Relaxed surfaces of TlAu3S2 (Ima2)

Miller indices refer to the conventional cell with roughly a = 7.5 Å, b = 9.2 Å, c = 8.6 Å. A slab's termination, or an adsorbate's site, needn't be the most stable one. Unless it was free, the lattice is the bulk crystal's, which may come from another functional.

A (011) slab (12 Au, 8 S and 4 Tl atoms), relaxed in r2SCAN with the first 8 atoms held:
24
Lattice="7.2485 0 0 -3.4484 6.3757 0 0 0 26.8212" pbc="T T F"
Au 3.7 2.132 11.667
Au -1.663 5.295 11.667
S 3.445 0.107 12.812
Tl 6.838 0.245 13.411
Tl 1.489 3.433 13.411
S 5.355 3.289 14.74
Au 2.402 0.729 14.815
Au 3.51 4.388 15.674
S 0.934 5.932 7.391
Tl 3.951 4.172 7.528
Au 2.601 0.614 8.417
Au 6.223 0.594 8.362
Au 0.902 3.82 8.361
S 0.767 1.713 9.401
Au -1.342 2.969 9.857
S 3.969 4.115 10.502
Au 5.205 1.238 15.819
Au -0.15 4.415 15.801
S 1.727 5.463 16.708
S 1.492 1.242 16.894
Au 3.339 2.332 17.858
Au -2.066 5.504 17.883
S 4.935 3.515 19.034
Tl 0.59 3.522 19.087

A (010) slab (36 Au, 24 S and 12 Tl atoms), relaxed in r2SCAN with the first 28 atoms held:
72
Lattice="8.4859 0 0 0 14.8446 0 0 0 28.0708" pbc="T T F"
Tl 4.193 0 11.757
Tl 4.193 3.711 11.757
Tl 4.193 7.422 11.757
Tl 4.193 11.133 11.757
Au 6.698 5.567 12.387
Au 6.698 12.989 12.387
Au 0.421 0.015 13.248
Au 0.421 3.696 13.248
Au 0.421 7.437 13.248
Au 0.421 11.119 13.248
S 7.478 1.856 13.335
S 7.478 9.278 13.335
S 1.817 5.567 13.43
S 1.817 12.989 13.43
S 6.06 5.567 14.641
S 6.06 12.989 14.641
S 3.235 1.856 14.736
S 3.235 9.278 14.736
Au 4.664 0.015 14.823
Au 4.664 3.696 14.823
Au 4.664 7.437 14.823
Au 4.664 11.119 14.823
Au 2.455 5.567 15.684
Au 2.455 12.989 15.684
Tl 8.435 0 16.314
Tl 8.435 3.711 16.314
Tl 8.435 7.422 16.314
Tl 8.435 11.133 16.314
S 4.294 5.638 7.018
Tl 1.733 11.02 7.609
Tl 0.53 1.496 7.651
Au 5.268 3.842 7.99
Au 5.311 7.429 7.985
Au 4.796 0.04 8.658
Au 4.865 11.198 8.708
S 6.243 1.859 8.794
S 6.334 9.386 8.768
S 3.45 13.031 8.888
Au 3.227 2.579 8.982
Au 3.275 8.65 9.02
S 7.393 5.56 10.126
S 7.448 12.999 10.136
Au 0.347 3.759 10.316
Au 0.329 7.374 10.304
Au 0.388 11.174 10.298
Au 0.408 14.802 10.299
S 1.688 9.245 10.55
S 1.718 1.88 10.563
Au 6.671 1.888 11.12
Au 6.684 9.274 11.102
Au 2.452 1.86 16.951
Au 2.453 9.273 16.952
S 5.926 1.853 17.691
S 5.928 9.282 17.693
Au 4.61 3.752 17.864
S 3.159 5.568 17.922
Au 4.611 7.383 17.864
Au 4.605 11.176 17.871
S 3.15 12.989 17.926
Au 4.604 14.802 17.87
Au 7.956 1.854 18.734
Au 7.958 9.278 18.736
S 1.849 1.855 19.246
S 1.851 9.277 19.247
Au 0.913 3.815 20.163
Au 0.915 7.318 20.166
Au 0.913 11.239 20.16
Au 0.911 14.738 20.159
Tl 5.881 5.571 20.319
Tl 5.852 12.986 20.329
S 0.062 5.566 21.331
S 0.048 12.988 21.318

A (011) slab (12 Au, 8 S and 4 Tl atoms), relaxed in r2SCAN with the first 10 atoms held:
24
Lattice="7.2485 0 0 -3.4484 6.3757 0 0 0 26.673" pbc="T T F"
Au 4.683 3.689 11.336
S 0.387 6.25 11.26
Au 1.991 0.973 12.194
Au 5.56 0.989 12.365
Au 0.227 4.202 12.365
S 0.201 2.041 13.262
S 3.752 4.244 13.411
Au 3.7 2.132 14.397
Au -1.663 5.295 14.397
S 3.445 0.107 15.543
S 2.104 0.906 7.548
Au 4.017 1.874 8.358
Au -1.285 5.139 8.358
S -1.49 3.048 9.331
Tl 7.178 0.076 9.809
Tl 1.8 3.214 9.809
Tl 6.952 0.239 16.178
Tl 1.549 3.335 16.178
Au 2.512 0.663 17.597
S 5.155 3.408 17.767
Au 3.298 4.515 18.619
Au 5.008 1.322 18.784
Au -0.328 4.53 18.784
S 1.536 5.565 19.718

A (110) slab (24 Au, 16 S and 8 Tl atoms), relaxed in r2SCAN with the first 18 atoms held:
48
Lattice="7.2485 0 0 2.686 13.7603 0 0 0 25.9104" pbc="T T F"
Au 1.8 4.453 11.031
Au 6.767 11.333 11.031
Au 2.783 1.019 11.119
Au 7.75 7.899 11.119
Au 5.575 1.727 12.025
Au 3.294 8.608 12.025
S 1.852 2.653 12.513
S 6.819 9.533 12.513
Tl 6.838 5.467 12.955
Tl 4.556 12.348 12.955
S 3.455 6.729 13.397
S 8.422 13.609 13.397
Au 3.685 3.092 13.886
Au 8.652 9.972 13.886
Au 3.892 0.219 14.792
Au 1.61 7.099 14.792
Au 0.212 0.367 14.88
Au 5.179 7.247 14.88
Tl 4.6 0.941 6.98
S 1.639 2.124 7.382
S 6.79 9.717 7.376
Au 6.653 11.942 8.122
Au 7.014 2.441 8.696
Au 3.256 2.826 8.881
Au 4.97 9.756 8.88
Au 8.572 9.824 8.935
Tl 3.647 13.299 9.054
S 1.283 6.292 9.622
Tl 4.327 6.988 9.656
Au 6.534 5.069 9.806
S 6.928 13.393 9.924
S 5.257 3.136 10.111
S 3.181 10.215 10.316
S 5.312 3.547 15.491
Tl 1.502 4.152 15.834
S 2.658 10.197 15.94
Tl 6.599 10.567 16.083
S 7.079 7.739 16.162
Au 4.181 11.97 16.162
S 2.117 0.494 16.256
Au 5.595 1.643 16.828
Au 4.144 4.819 17.055
Au 3.061 8.242 17.167
Au 8.832 11.914 17.253
Au 5.668 7.028 17.849
S 5.632 0.013 18.483
S 3.527 6.464 18.628
Tl 3.28 1.656 18.811
